Relaxed point defects in Ag2GaBO4 (I-4)

Each is one defect in a periodic cell, named by the atoms that it adds and removes. Nearby atoms may have rearranged, and its site needn't be the most stable one. Unless it was free, the lattice is the bulk crystal's, which may come from another functional.

O in place of one Ag atom (Ag15B8Ga8O33, charge +1), loosely relaxed in r2SCAN:
64
Lattice="-9.7885 0 0 0 -9.7885 0 -4.8943 -4.8943 7.5068" pbc="T T T"
Ga -7.363 -7.342 0.03
Ga -7.318 -2.441 0.017
Ga -2.35 -7.394 0.069
Ag -9.7 -9.787 0.238
Ag -9.792 -4.923 0.157
O -7.807 -8.891 0.915
O -1.927 -5.81 0.889
O -6.674 -5.945 1.026
O -7.956 -3.857 1.011
O -1.909 -0.968 1.015
O -3.224 -8.699 1.085
O -3.183 -3.743 1.106
O -6.609 -1.177 1.17
O -10.434 -8.316 1.602
B -2.612 -9.763 1.827
B -2.509 -4.868 1.842
B -7.263 -9.853 1.892
Ag -4.932 -7.298 1.862
B -7.323 -4.892 1.878
Ag -9.793 -2.491 1.921
Ag -4.879 -2.441 1.957
O -11.142 -9.039 2.618
O -8.419 -10.444 2.656
O -8.375 -5.542 2.669
O -3.51 -5.541 2.712
O -11.212 -4.26 2.664
O -6.29 -4.267 2.738
O -6.303 -9.184 2.789
O -3.421 -10.312 2.864
Ag -7.324 -7.289 3.649
Ga -9.801 -4.958 3.645
Ag -12.202 -2.452 3.723
Ga -9.656 -9.73 3.791
Ga -4.891 -4.895 3.779
Ag -7.332 -12.242 3.873
Ga -4.899 -9.749 3.851
Ag -12.306 -7.331 3.868
O -10.461 -6.3 4.735
O -9.246 -3.477 4.667
O -5.492 -11.212 4.801
O -10.4 -11.086 4.787
O -9.097 -8.338 4.798
O -4.201 -3.516 4.815
O -4.271 -8.346 4.913
O -5.551 -6.256 4.863
B -9.785 -12.221 5.586
B -9.802 -7.311 5.602
Ag -12.183 -4.871 5.575
Ag -7.433 -4.867 5.571
B -4.879 -12.28 5.655
Ag -12.249 -9.863 5.698
B -4.953 -7.291 5.722
Ag -7.32 -9.825 5.759
O -5.969 -12.957 6.405
O -10.86 -12.802 6.421
O -8.678 -11.676 6.418
O -10.876 -7.969 6.409
O -13.681 -11.628 6.545
O -5.995 -7.951 6.531
O -8.797 -6.645 6.461
O -13.718 -6.609 6.627
Ag -9.754 -9.826 7.424
Ag -9.899 -4.85 7.414
Ga -7.422 -7.306 7.505

O in place of one Ag atom (Ag15B8Ga8O33, charge -1), relaxed in r2SCAN:
64
Lattice="-9.7885 0 0 0 -9.7885 0 -4.8943 -4.8943 7.5068" pbc="T T T"
Ga -2.372 -7.351 0.022
Ag -9.805 -4.86 0.031
Ga -2.496 -2.389 0.048
Ag -9.715 -9.701 0.345
O -7.739 -8.918 0.746
O -7.919 -3.846 1.034
O -3.108 -8.653 1.148
O -6.668 -5.959 1.064
O -1.823 -5.898 1.058
O -3.101 -3.823 1.066
O -6.581 -1.166 1.079
O -1.877 -0.978 1.111
B -7.248 -9.854 1.803
O -10.03 -8.336 1.914
Ag -4.886 -7.281 1.902
B -7.319 -4.9 1.901
B -2.444 -4.831 1.898
Ag -4.951 -2.61 1.93
Ag -9.747 -2.467 1.943
B -2.672 -9.839 1.982
O -3.855 -10.506 2.502
O -8.376 -10.427 2.592
O -6.326 -9.135 2.696
O -8.371 -5.511 2.701
O -11.16 -4.189 2.712
O -3.409 -5.524 2.817
O -6.26 -4.299 2.761
Ag -11.48 -7.257 2.935
O -11.736 -9.448 3.227
Ga -9.823 -9.589 3.48
Ag -7.375 -7.321 3.679
Ga -9.743 -4.876 3.715
Ag -7.326 -12.173 3.751
Ga -4.943 -9.729 3.795
Ga -4.845 -4.893 3.809
Ag -12.172 -12.11 3.865
O -10.206 -11.125 4.642
O -9.188 -8.363 4.765
O -4.319 -8.304 4.802
O -10.44 -6.245 4.77
O -9.097 -3.517 4.801
O -4.223 -3.436 4.782
O -5.549 -11.133 4.856
O -5.57 -6.21 4.873
B -9.704 -12.154 5.555
Ag -12.282 -9.787 5.563
Ag -7.414 -9.712 5.609
B -9.821 -7.335 5.603
Ag -12.19 -4.893 5.625
Ag -7.368 -4.896 5.627
B -4.891 -12.211 5.652
B -4.942 -7.289 5.668
O -10.823 -12.715 6.376
O -10.91 -7.979 6.383
O -5.92 -12.906 6.462
O -13.641 -11.564 6.496
O -8.644 -11.591 6.453
O -5.999 -7.923 6.519
O -8.809 -6.707 6.509
O -13.713 -6.622 6.574
Ag -9.825 -14.561 7.422
Ag -9.805 -9.783 7.408
Ga -12.226 -12.189 7.492
Ga -12.241 -7.333 7.484

O in place of one Ag atom (Ag15B8Ga8O33, charge -3), loosely relaxed in r2SCAN:
64
Lattice="-9.7885 0 0 0 -9.7885 0 -4.8943 -4.8943 7.5068" pbc="T T T"
Ga -2.409 -7.547 0.01
Ga -7.243 -2.344 0.022
Ag -4.875 -4.882 0.056
Ag -9.77 -4.83 0.097
O -0.365 -9.761 0.246
O -2.866 -4.113 0.776
O -6.821 -5.777 0.863
O -3.046 -8.954 1.038
O -6.667 -0.891 1.031
O -7.854 -8.523 1.131
O -1.722 -6.205 1.115
O -7.972 -3.648 1.13
Ag -9.603 -1.858 1.358
O -2.074 -1.495 1.444
Ag -9.951 -7.877 1.57
Ag -4.856 -7.287 1.758
B -2.334 -5.031 1.811
B -7.359 -4.801 1.849
Ag -4.83 -2.506 1.841
B -7.254 -9.602 1.889
B -2.568 -10.013 1.98
O -3.479 -5.537 2.635
O -11.125 -4.359 2.63
O -6.213 -4.259 2.645
O -3.749 -10.501 2.707
O -6.195 -8.928 2.675
O -8.36 -5.448 2.689
O -8.219 -10.245 2.826
O -11.406 -9.406 2.957
Ga -9.766 -9.794 3.717
Ga -4.95 -9.686 3.744
Ag -12.082 -7.282 3.72
Ga -4.823 -4.862 3.713
Ag -12.094 -2.518 3.745
Ag -7.433 -2.494 3.72
Ag -7.391 -7.211 3.8
Ga -9.764 -4.893 3.757
O -5.342 -6.367 4.643
O -4.342 -3.286 4.578
O -5.662 -10.998 4.748
O -9.148 -8.412 4.799
O -4.109 -8.446 4.751
O -10.341 -6.274 4.835
O -9.182 -3.514 4.833
O -10.32 -11.142 4.862
B -5.045 -12.101 5.501
Ag -12.172 -9.784 5.582
B -4.724 -7.381 5.552
B -9.718 -7.326 5.639
B -9.82 -12.281 5.675
Ag -7.456 -9.891 5.711
O -6.184 -12.738 6.115
Ag -6.829 -5.136 6.103
O -13.425 -6.82 6.313
O -10.985 -12.867 6.373
O -13.8 -11.544 6.434
O -5.832 -7.979 6.372
Ag -13.326 -4.605 6.371
O -10.747 -7.925 6.536
O -8.623 -6.749 6.466
O -8.832 -11.766 6.674
Ga -12.314 -12.13 7.417
Ag -9.782 -4.862 7.355
Ga -7.218 -7.425 7.483

O in place of one Ag atom (Ag15B8Ga8O33, charge -2, atomic moments summing to 0.9 μB), loosely relaxed in r2SCAN:
64
Lattice="-9.7885 0 0 0 -9.7885 0 -4.8943 -4.8943 7.5068" pbc="T T T"
Ga -2.417 -7.356 0.016
Ag -9.737 -4.929 0.02
Ag -4.804 -4.892 0.091
O -2.909 -3.696 0.865
O -7.899 -8.789 0.973
O -2.997 -8.775 1.049
O -1.841 -5.897 1.001
O -7.883 -3.856 1.023
O -6.665 -6.004 1.071
O -6.654 -1.109 1.083
O -1.668 -1.118 1.311
Ag -4.715 -2.474 1.737
Ag -9.76 -7.322 1.842
B -2.43 -4.768 1.772
Ag -9.678 -2.496 1.85
B -7.27 -9.797 1.883
Ag -4.784 -7.369 1.91
B -7.309 -4.936 1.888
B -2.358 -9.791 1.958
O -3.545 -5.321 2.57
O -8.358 -10.376 2.711
O -3.457 -10.41 2.749
O -6.232 -9.163 2.722
O -8.446 -5.547 2.664
O -11.168 -4.217 2.658
O -11.161 -9.047 2.79
O -6.296 -4.346 2.781
Ag -7.169 -2.382 3.576
Ga -9.737 -9.721 3.747
Ag -2.483 -7.155 3.71
Ga -9.87 -4.936 3.731
Ga -4.85 -9.825 3.783
Ga -4.86 -4.926 3.841
Ag -2.501 -2.511 3.784
Ag -7.292 -7.218 3.935
O -5.145 -6.668 4.361
O -9.239 -3.377 4.566
O -5.486 -11.213 4.835
O -10.384 -11.102 4.782
O -9.094 -8.345 4.789
O -10.43 -6.284 4.82
O -4.025 -8.631 4.91
O -4.277 -3.56 4.898
Ag -7.664 -4.452 5.444
B -4.72 -7.496 5.538
B -9.771 -12.175 5.563
B -4.8 -12.221 5.69
Ag -12.056 -9.815 5.689
Ag -7.324 -9.767 5.717
B -9.76 -7.314 5.654
O -5.854 -8.084 6.322
O -6.303 -5.585 6.32
O -10.742 -12.842 6.421
O -13.45 -11.573 6.388
O -8.635 -11.619 6.373
O -13.581 -6.747 6.412
O -10.803 -8 6.465
O -8.775 -6.712 6.537
O -5.72 -12.7 6.735
Ga -7.105 -7.046 7.316
Ag -14.522 -4.851 7.413
Ag -9.781 -14.651 7.464
Ga -12.134 -12.274 7.461
Ga -12.195 -7.326 7.458

O in place of one Ga atom (Ag16B8Ga7O33, charge +1), loosely relaxed in r2SCAN:
64
Lattice="-9.7885 0 0 0 -9.7885 0 -4.8943 -4.8943 7.5068" pbc="T T T"
Ag -4.886 -9.555 0.002
Ag -0.089 -4.843 0.095
Ga -2.476 -2.293 0.094
Ag -9.86 -9.538 0.17
Ga -2.408 -7.32 0.172
O -7.741 -8.754 0.62
O -6.574 -1.106 0.768
O -6.684 -5.909 0.998
O -7.999 -3.833 0.982
O -1.84 -5.869 1.111
O -3.061 -3.754 1.072
O -3.11 -8.694 1.224
O -1.805 -0.948 1.167
B -7.325 -9.877 1.476
Ag -4.933 -2.473 1.749
O -8.653 -10.502 1.814
B -7.375 -4.875 1.819
Ag -4.937 -7.291 1.851
B -2.457 -4.816 1.915
B -2.557 -9.789 2.042
Ag -9.86 -2.53 2.042
O -6.558 -9.36 2.64
O -3.685 -10.513 2.704
O -8.381 -5.522 2.678
O -6.321 -4.19 2.663
O -3.514 -5.408 2.773
O -11.175 -4.196 2.788
O -11.484 -9.24 3.093
Ag -9.397 -8.994 3.08
Ag -7.255 -7.34 3.466
Ag -7.394 -2.524 3.538
Ga -5.084 -9.823 3.703
Ag -2.551 -7.287 3.678
Ga -9.769 -4.969 3.744
Ag -12.189 -12.134 3.842
Ga -4.931 -4.79 3.766
O -8.469 -10.793 4.469
O -4.493 -8.365 4.666
O -5.637 -6.209 4.741
O -9.78 -11.156 4.774
O -5.777 -11.15 4.823
O -4.365 -3.372 4.791
O -8.981 -8.107 4.902
O -10.493 -6.247 4.855
O -9.092 -3.665 4.941
Ag -12.107 -9.759 5.329
B -4.989 -12.128 5.632
B -4.989 -7.294 5.557
Ag -12.309 -4.881 5.608
Ag -7.297 -4.901 5.646
B -9.702 -12.367 5.714
Ag -7.325 -9.505 5.705
B -9.798 -7.233 5.703
O -11.093 -12.621 6.016
O -13.683 -6.703 6.34
O -13.715 -11.389 6.361
O -10.843 -8.042 6.406
O -6.047 -7.858 6.472
O -5.958 -12.808 6.56
O -8.865 -6.566 6.668
O -8.931 -11.915 6.848
Ga -12.288 -12.044 7.334
Ag -9.694 -9.786 7.371
Ga -12.302 -7.394 7.352

O in place of one Ga atom (Ag16B8Ga7O33, charge -1, atomic moments summing to 1.9 μB), relaxed in r2SCAN:
64
Lattice="-9.7885 0 0 0 -9.7885 0 -4.8943 -4.8943 7.5068" pbc="T T T"
Ag -9.769 -5.001 0.039
Ga -2.331 -2.579 0.046
Ag -5.042 -9.799 0.125
Ga -7.49 -2.478 0.128
O -3.049 -8.969 0.535
O -6.772 -5.867 0.966
O -3 -3.99 1.004
O -6.866 -0.931 0.957
O -8 -8.589 1.081
O -1.754 -6.107 1.097
O -1.72 -1.163 1.055
O -8.103 -3.819 1.206
B -2.595 -9.857 1.649
Ag -4.778 -7.27 1.708
Ag -4.981 -2.66 1.837
B -7.259 -9.636 1.891
B -2.406 -5.026 1.879
B -7.411 -4.924 1.898
Ag -9.928 -7.894 2.095
O -3.754 -10.559 2.303
O -6.053 -8.971 2.479
Ag -9.856 -11.053 2.553
O -1.916 -9.127 2.624
O -8.414 -5.646 2.731
O -3.55 -5.635 2.655
O -11.231 -4.412 2.792
O -6.332 -4.33 2.766
O -8.016 -10.106 3
Ga -4.827 -9.8 3.626
Ag -7.461 -2.455 3.609
Ag -2.463 -2.447 3.568
Ag -7.375 -7.438 3.736
Ga -4.899 -4.979 3.741
Ga -9.771 -4.935 3.758
Ag -12.172 -7.239 3.895
O -10.081 -8.744 4.257
O -5.454 -11.247 4.592
O -10.436 -11.441 4.731
O -4.199 -3.565 4.721
O -4.202 -8.496 4.78
O -5.522 -6.395 4.759
O -9.075 -3.636 4.88
O -9.137 -8.231 5.124
O -10.386 -6.154 5.064
Ag -11.907 -9.819 5.246
Ag -7.369 -9.911 5.368
B -4.815 -12.213 5.502
B -9.76 -12.331 5.615
B -4.902 -7.475 5.601
Ag -7.279 -5.003 5.632
Ag -12.274 -4.862 5.632
B -9.808 -7.148 5.962
O -13.518 -11.527 6.25
O -5.827 -12.806 6.402
O -8.698 -11.603 6.407
O -5.995 -8.141 6.355
O -13.715 -6.818 6.493
O -10.786 -12.897 6.575
O -10.835 -7.845 6.735
O -8.692 -6.659 6.737
Ga -12.265 -12.163 7.447
Ga -7.278 -12.249 7.405
Ag -9.796 -9.835 7.42
Ag -4.867 -4.897 7.377

O in place of one Ga atom (Ag16B8Ga7O33, charge -3), loosely relaxed in r2SCAN:
64
Lattice="-9.7885 0 0 0 -9.7885 0 -4.8943 -4.8943 7.5068" pbc="T T T"
Ag -9.75 -9.774 0.012
Ga -7.358 -2.474 0.019
Ag -4.823 -0.444 0.215
O -3.137 -8.777 0.829
O -3.083 -3.834 0.938
O -7.898 -8.773 1.005
O -6.719 -5.982 1.017
O -1.783 -5.909 0.987
O -7.961 -3.873 1.029
O -1.837 -1.067 0.951
O -6.749 -1.133 1.113
B -2.483 -9.72 1.75
Ag -4.791 -7.291 1.81
B -7.374 -4.933 1.842
B -2.417 -4.85 1.781
B -7.234 -9.763 1.913
Ag -4.91 -2.577 1.92
Ag -9.612 -7.685 2.182
Ag -9.922 -11.239 2.454
O -11.305 -9.092 2.538
O -6.068 -9.064 2.546
O -3.542 -10.418 2.605
O -3.5 -5.48 2.637
O -11.191 -4.195 2.623
O -8.43 -5.547 2.682
O -6.319 -4.318 2.737
O -8.1 -10.207 2.937
Ag -12.055 -7.229 3.499
Ag -2.511 -2.427 3.579
Ga -4.878 -9.809 3.74
Ga -4.889 -4.941 3.726
Ga -9.815 -4.841 3.666
Ag -7.432 -2.44 3.695
Ag -7.307 -7.46 3.835
O -9.336 -8.056 4.571
O -5.463 -11.231 4.734
O -10.414 -10.509 4.737
O -4.238 -8.387 4.741
O -5.497 -6.32 4.773
O -4.244 -3.569 4.781
O -9.193 -3.536 4.837
O -10.513 -6.023 4.913
Ag -8.082 -9.816 5.236
Ag -12.12 -9.334 5.214
O -10.919 -11.701 5.444
B -4.853 -12.254 5.604
B -4.86 -7.367 5.62
B -9.769 -7.164 5.552
Ag -7.3 -4.83 5.582
Ag -12.287 -4.816 5.657
B -9.798 -12.53 5.921
O -8.566 -6.623 6.311
O -5.943 -12.873 6.415
O -13.599 -11.684 6.449
O -5.881 -8.024 6.432
O -13.598 -6.727 6.436
O -8.754 -11.688 6.52
O -10.712 -7.78 6.567
O -10.607 -13.25 6.904
Ga -12.153 -12.282 7.431
Ag -14.597 -9.842 7.412
Ag -9.876 -9.753 7.423
Ga -7.282 -7.373 7.405
Ga -7.279 -12.215 7.501

O in place of one Ga atom (Ag16B8Ga7O33, charge -2, atomic moments summing to 0.9 μB), loosely relaxed in r2SCAN:
64
Lattice="-9.7885 0 0 0 -9.7885 0 -4.8943 -4.8943 7.5068" pbc="T T T"
Ag -9.775 -5.015 0.036
Ga -2.325 -2.576 0.035
Ag -5.12 -0.052 0.029
Ga -7.477 -2.469 0.162
O -3.071 -8.964 0.525
O -6.767 -5.893 1.014
O -3.004 -3.986 0.985
O -1.735 -1.146 1.021
O -7.957 -8.646 1.065
O -1.762 -6.103 1.09
O -6.843 -1.033 1.12
O -8.1 -3.852 1.185
B -2.605 -9.835 1.63
Ag -4.735 -7.329 1.651
Ag -4.964 -2.645 1.844
B -2.421 -5.021 1.865
B -7.415 -4.931 1.915
B -7.236 -9.666 1.959
Ag -9.886 -7.96 2.069
O -3.728 -10.557 2.321
Ag -9.85 -11.034 2.476
O -6.028 -8.97 2.509
O -1.91 -9.101 2.595
O -3.576 -5.629 2.623
O -8.426 -5.639 2.751
O -11.256 -4.412 2.793
O -6.35 -4.321 2.788
O -8.028 -10.046 3.067
Ga -4.81 -9.809 3.635
Ag -7.506 -2.424 3.625
Ag -2.433 -2.418 3.591
Ag -7.373 -7.437 3.743
Ga -4.908 -4.986 3.734
Ga -9.789 -4.917 3.758
Ag -12.18 -7.224 3.852
O -10.131 -8.715 4.245
O -5.438 -11.263 4.588
O -10.419 -11.371 4.734
O -4.197 -3.586 4.728
O -4.168 -8.522 4.808
O -5.492 -6.418 4.752
O -9.117 -3.608 4.872
O -9.166 -8.231 5.105
O -10.392 -6.152 5.054
Ag -11.907 -9.816 5.249
Ag -7.381 -9.893 5.372
B -4.821 -12.232 5.503
B -9.797 -12.283 5.615
B -4.87 -7.482 5.607
Ag -7.298 -4.976 5.631
Ag -12.255 -4.846 5.636
B -9.798 -7.146 5.948
O -13.547 -11.564 6.29
O -5.859 -12.828 6.375
O -8.697 -11.586 6.412
O -5.959 -8.138 6.373
O -13.675 -6.815 6.489
O -10.795 -12.846 6.58
O -8.648 -6.667 6.673
O -10.815 -7.821 6.758
Ag -4.855 -4.9 7.349
Ga -7.289 -12.258 7.407
Ag -9.827 -9.836 7.416
Ga -12.262 -12.171 7.469

O in place of one B atom (Ag16B7Ga8O33, charge +1), loosely relaxed in r2SCAN:
64
Lattice="-9.7885 0 0 0 -9.7885 0 -4.8943 -4.8943 7.5068" pbc="T T T"
Ga -7.28 -7.44 0.067
Ga -7.401 -2.405 0.111
Ag -4.927 -5.048 0.16
O -3.192 -8.853 0.882
O -3.038 -3.86 0.882
O -1.791 -5.995 1.026
O -8.019 -8.751 1.12
O -6.795 -5.989 1.098
O -8.04 -3.864 1.077
O -1.755 -1.08 1.097
O -6.693 -1.018 1.109
B -2.508 -9.813 1.823
B -2.412 -4.874 1.777
Ag -4.862 -2.46 1.758
Ag -9.751 -2.427 1.847
Ag -4.873 -7.416 1.92
B -7.395 -4.926 1.927
B -7.351 -9.77 1.95
Ag -9.768 -7.321 1.973
O -3.57 -10.467 2.624
O -3.475 -5.497 2.633
O -11.162 -4.203 2.576
O -11.315 -9.102 2.686
O -6.31 -4.268 2.688
O -8.408 -10.426 2.804
O -6.366 -9.087 2.835
O -8.427 -5.527 2.827
Ga -9.986 -9.981 3.632
Ag -2.49 -2.475 3.648
Ga -4.886 -9.774 3.721
Ga -4.908 -4.945 3.675
Ag -7.22 -12.204 3.759
Ag -12.072 -7.03 3.832
Ga -9.835 -4.754 3.759
Ag -7.559 -7.393 4.128
O -4.095 -8.419 4.714
O -5.438 -6.418 4.652
O -4.365 -3.504 4.722
O -9.153 -3.318 4.702
O -10.581 -11.172 4.916
O -5.453 -11.129 4.856
O -9.518 -8.573 4.854
O -10.627 -5.725 5.111
O -10.798 -8.255 5.388
B -4.78 -7.4 5.55
Ag -7.081 -4.718 5.517
B -9.764 -12.174 5.643
B -4.881 -12.239 5.636
Ag -12.466 -4.641 5.565
Ag -12.45 -9.928 5.704
Ag -7.314 -9.784 5.669
O -8.248 -6.516 6.188
O -8.68 -11.503 6.414
O -5.827 -8.051 6.401
O -13.551 -6.735 6.403
O -5.916 -12.836 6.512
O -13.548 -11.747 6.471
O -10.646 -12.897 6.65
O -10.656 -7.96 6.848
Ag -9.588 -5.042 6.873
Ga -7.198 -7.324 7.442
Ga -7.377 -12.262 7.502
Ag -14.661 -9.881 7.505
Ag -14.658 -4.94 7.494

O in place of one B atom (Ag16B7Ga8O33, charge -1), loosely relaxed in r2SCAN:
64
Lattice="-9.7885 0 0 0 -9.7885 0 -4.8943 -4.8943 7.5068" pbc="T T T"
Ga -7.338 -7.352 0.034
Ga -2.451 -7.333 0.045
Ga -7.564 -2.31 0.02
Ag -9.784 -9.726 0.108
Ag -4.738 -0.121 0.084
O -3.019 -3.772 0.944
O -6.686 -5.884 0.953
O -1.791 -5.915 1.026
O -7.999 -3.824 0.97
O -6.73 -0.985 0.968
O -8.01 -8.669 1.137
O -2.874 -8.742 1.153
O -1.636 -1.104 1.247
Ag -4.967 -7.399 1.786
B -7.332 -4.868 1.813
B -2.448 -4.836 1.804
Ag -4.868 -2.468 1.759
B -7.332 -9.766 1.897
Ag -9.734 -2.511 1.933
B -2.318 -9.831 1.999
Ag -9.856 -7.406 2.024
O -3.552 -5.44 2.582
O -6.296 -4.209 2.632
O -8.367 -10.488 2.674
O -3.48 -10.447 2.712
O -6.279 -9.144 2.711
O -8.39 -5.506 2.664
O -11.184 -4.234 2.678
O -11.128 -9.238 2.954
Ag -2.682 -7.373 3.51
Ga -4.871 -9.76 3.711
Ga -4.955 -4.953 3.679
Ga -9.771 -4.852 3.711
Ag -2.506 -2.493 3.735
Ag -7.38 -2.495 3.792
Ga -9.677 -9.947 3.888
Ag -7.781 -7.297 4.131
O -5.532 -6.473 4.545
O -10.816 -6.216 4.534
O -5.449 -11.204 4.719
O -10.434 -11.384 4.819
O -4.184 -8.47 4.839
O -4.36 -3.561 4.755
O -9.143 -3.625 4.903
O -8.922 -8.915 5.143
Ag -12.176 -9.895 5.526
B -4.887 -7.353 5.549
B -4.852 -12.233 5.589
Ag -7.103 -9.965 5.593
Ag -12.345 -4.744 5.613
B -9.817 -12.376 5.727
Ag -7.001 -4.669 5.705
O -10.335 -6.841 5.838
O -11.248 -7.851 6.227
O -13.699 -6.551 6.34
O -13.536 -11.648 6.375
O -8.192 -6.277 6.4
O -5.89 -12.733 6.513
O -5.824 -7.975 6.483
O -10.877 -13.02 6.554
O -8.849 -11.736 6.631
Ag -9.798 -9.597 7.286
Ag -4.873 -9.868 7.435
Ga -7.181 -7.245 7.497

O in place of one B atom (Ag16B7Ga8O33, charge -3, atomic moments summing to 1.9 μB), loosely relaxed in r2SCAN:
64
Lattice="-9.7885 0 0 0 -9.7885 0 -4.8943 -4.8943 7.5068" pbc="T T T"
Ag -9.81 -4.848 0.037
Ag -9.747 -0.063 0.033
Ga -7.284 -7.354 0.077
Ga -7.341 -2.462 0.117
O -3.044 -3.886 0.869
O -3.103 -8.763 0.977
O -1.794 -5.977 1.004
O -1.857 -1.135 1.008
O -6.654 -5.911 1.063
O -8.049 -3.856 1.141
O -6.933 -0.894 1.068
O -8.107 -8.581 1.154
B -2.398 -4.836 1.749
B -2.393 -9.786 1.792
Ag -4.859 -7.358 1.813
B -7.328 -4.892 1.926
Ag -4.704 -2.308 1.93
B -7.471 -9.672 1.952
Ag -9.868 -7.278 2.028
Ag -9.792 -2.214 1.953
O -11.047 -9.198 2.488
O -11.091 -4.151 2.491
O -3.44 -10.354 2.721
O -6.359 -9.021 2.733
O -3.422 -5.473 2.674
O -6.292 -4.234 2.747
O -8.491 -10.265 2.836
O -8.351 -5.545 2.781
Ga -4.899 -9.692 3.633
Ag -7.415 -2.399 3.59
Ga -4.869 -4.911 3.686
Ga -9.804 -4.793 3.704
Ag -2.436 -2.475 3.703
Ag -12.198 -7.254 3.799
Ga -9.949 -9.646 4.031
Ag -7.783 -7.36 4.088
O -4.253 -8.317 4.637
O -10.426 -11.344 4.733
O -5.326 -11.203 4.673
O -10.666 -6.01 4.685
O -5.453 -6.269 4.756
O -4.259 -3.541 4.798
O -9.099 -3.531 4.858
O -11.245 -8.649 5.033
O -8.712 -8.957 5.282
Ag -7.003 -10.117 5.464
B -9.812 -12.3 5.644
B -4.843 -12.249 5.6
B -4.839 -7.334 5.565
Ag -12.336 -4.842 5.636
Ag -7.093 -4.692 5.726
Ag -12.534 -10.044 5.751
O -8.288 -6.407 6.134
O -5.956 -12.749 6.424
O -5.827 -7.972 6.433
O -13.525 -6.763 6.43
O -10.852 -12.955 6.53
O -13.621 -11.691 6.526
O -8.866 -11.619 6.57
Ag -9.878 -9.704 7.098
Ag -9.949 -5.394 7.13
Ga -7.343 -7.365 7.33
Ga -7.395 -12.235 7.494
O -10.481 -7.752 7.49

O in place of one B atom (Ag16B7Ga8O33, charge -2, atomic moments summing to 0.9 μB), loosely relaxed in r2SCAN:
64
Lattice="-9.7885 0 0 0 -9.7885 0 -4.8943 -4.8943 7.5068" pbc="T T T"
Ag -9.747 -0.029 0.036
Ga -7.269 -7.347 0.061
Ag -9.798 -4.843 0.057
Ga -7.356 -2.448 0.144
O -3.138 -8.777 0.922
O -3.059 -3.89 0.884
O -1.794 -5.977 1.005
O -6.604 -5.872 1.012
O -1.869 -1.126 0.972
O -8.085 -8.57 1.15
O -6.891 -0.891 1.109
O -8.035 -3.847 1.165
B -2.42 -9.781 1.757
Ag -4.85 -7.365 1.815
B -2.388 -4.841 1.756
B -7.298 -4.885 1.927
B -7.466 -9.644 1.967
Ag -9.85 -7.275 2.039
Ag -4.724 -2.38 1.977
Ag -9.805 -2.192 1.956
O -11.072 -9.185 2.45
O -11.071 -4.153 2.484
O -3.466 -10.353 2.681
O -3.402 -5.483 2.696
O -6.258 -4.229 2.739
O -8.496 -10.233 2.846
O -6.384 -8.982 2.783
O -8.294 -5.577 2.789
Ga -4.889 -9.683 3.633
Ag -7.422 -2.395 3.6
Ga -4.852 -4.913 3.704
Ga -9.769 -4.799 3.682
Ag -2.443 -2.473 3.689
Ag -12.196 -7.229 3.816
Ga -9.987 -9.655 4.004
Ag -7.719 -7.436 4.172
O -4.248 -8.292 4.628
O -10.44 -11.35 4.729
O -5.334 -11.187 4.677
O -10.638 -6.012 4.671
O -5.469 -6.259 4.774
O -4.255 -3.531 4.805
O -9.086 -3.531 4.858
O -11.269 -8.654 4.998
O -8.769 -8.972 5.349
Ag -7.021 -10.111 5.473
B -9.818 -12.306 5.64
B -4.852 -12.243 5.604
B -4.84 -7.328 5.574
Ag -12.317 -4.838 5.633
Ag -12.558 -10.041 5.726
Ag -7.1 -4.708 5.703
O -8.307 -6.448 6.101
O -5.975 -12.747 6.414
O -5.836 -7.985 6.422
O -13.534 -6.754 6.449
O -10.836 -12.981 6.531
O -13.631 -11.685 6.54
O -8.889 -11.588 6.568
Ag -9.915 -9.697 7.071
Ag -9.941 -5.507 7.142
Ga -7.336 -7.381 7.343
O -10.475 -7.738 7.431
Ga -7.407 -12.221 7.49

O in place of one B atom (Ag16B7Ga8O33, charge -4, atomic moments summing to 0.9 μB), loosely relaxed in r2SCAN:
64
Lattice="-9.7885 0 0 0 -9.7885 0 -4.8943 -4.8943 7.5068" pbc="T T T"
Ag -0.036 -4.842 0.026
Ag -9.74 -0.095 0.012
Ga -7.289 -7.344 0.091
O -5.592 -2.898 0.064
Ga -7.331 -2.5 0.07
O -3.03 -3.876 0.847
O -3.066 -8.751 1.018
O -1.801 -5.972 1.003
O -1.819 -1.13 1.043
O -6.984 -0.908 0.996
O -8.121 -8.597 1.129
O -6.701 -5.949 1.136
O -8.063 -3.868 1.123
B -2.417 -4.825 1.742
B -2.36 -9.788 1.827
Ag -4.86 -7.338 1.835
B -7.473 -9.696 1.915
B -7.355 -4.892 1.938
Ag -4.68 -2.273 1.915
Ag -9.882 -7.286 1.968
Ag -9.771 -2.237 1.95
O -11.035 -9.198 2.543
O -11.119 -4.142 2.498
O -6.317 -9.075 2.643
O -3.455 -5.446 2.64
O -3.418 -10.361 2.742
O -8.484 -10.29 2.802
O -8.406 -5.494 2.786
O -6.326 -4.231 2.77
Ga -4.908 -9.71 3.622
Ag -7.421 -2.394 3.579
Ga -4.883 -4.91 3.677
Ga -9.854 -4.782 3.73
Ag -12.218 -2.47 3.732
Ag -12.184 -7.305 3.762
Ga -9.903 -9.627 4.067
Ag -7.956 -7.235 4.051
O -4.271 -8.352 4.642
O -10.39 -11.345 4.71
O -5.302 -11.245 4.652
O -5.448 -6.283 4.733
O -10.692 -6.011 4.7
O -4.252 -3.572 4.819
O -9.104 -3.54 4.87
O -11.204 -8.681 5.126
O -8.594 -8.917 5.174
Ag -6.947 -10.123 5.432
B -4.846 -7.347 5.548
B -9.797 -12.289 5.641
B -4.836 -12.269 5.602
Ag -12.331 -4.855 5.638
Ag -7.092 -4.693 5.705
Ag -12.515 -10.07 5.769
O -8.322 -6.334 6.245
O -5.949 -12.756 6.428
O -5.833 -7.956 6.439
O -13.523 -6.788 6.401
O -10.857 -12.909 6.529
O -13.628 -11.698 6.528
O -8.837 -11.621 6.556
Ag -9.835 -9.699 7.099
Ag -9.976 -5.29 7.211
Ga -7.341 -7.338 7.334
Ga -7.389 -12.243 7.494
